Relaxed crystal structures

Zn(OH)2 (P212121), relaxed in r2SCAN:
{"group": "P2_12_12_1", "cell": {"a": 4.832, "b": 5.078, "c": 8.535}, "sites": [["Zn", "4a", 0.0721, 0.1474, 0.1238], ["O", "4a", 0.1152, 0.616, 0.5791], ["O", "4a", 0.1769, 0.8177, 0.224], ["H", "4a", 0.0332, 0.1383, 0.8425], ["H", "4a", 0.2496, 0.6797, 0.154]]}

K2Zn6O7 (P42/mnm), relaxed in r2SCAN:
{"group": "P4_2/mnm", "cell": {"a": 10.833, "c": 3.321}, "sites": [["K", "4f", 0.3582, 0.3582, 0], ["Zn", "4f", 0.1215, 0.1215, 0], ["Zn", "8i", 0.1519, 0.5871, 0], ["O", "2a", 0, 0, 0], ["O", "4g", 0.3073, 0.6927, 0], ["O", "8i", 0.0041, 0.6881, 0]]}

K2Zn6O7 (Pnnm), no spin, relaxed in r2SCAN:
{"group": "Pnnm", "cell": {"a": 10.837, "b": 10.896, "c": 3.315}, "sites": [["K", "4g", 0.3676, 0.349, 0], ["Zn", "4g", 0.1345, 0.1065, 0], ["Zn", "4g", 0.1477, 0.5781, 0], ["Zn", "4g", 0.5946, 0.1578, 0], ["O", "2a", 0, 0, 0], ["O", "4g", 0.304, 0.6882, 0], ["O", "4g", 0.001, 0.6758, 0], ["O", "4g", 0.6972, 0.0088, 0]]}

Zn2SiO4 (Pnma), relaxed in r2SCAN:
{"group": "Pnma", "cell": {"a": 10.261, "b": 6.017, "c": 4.788}, "sites": [["Zn", "4a", 0, 0, 0], ["Zn", "4c", 0.2799, 0.25, 0.984], ["Si", "4c", 0.096, 0.25, 0.4262], ["O", "4c", 0.0931, 0.25, 0.7646], ["O", "4c", 0.4482, 0.25, 0.2173], ["O", "8d", 0.1646, 0.033, 0.2797]]}
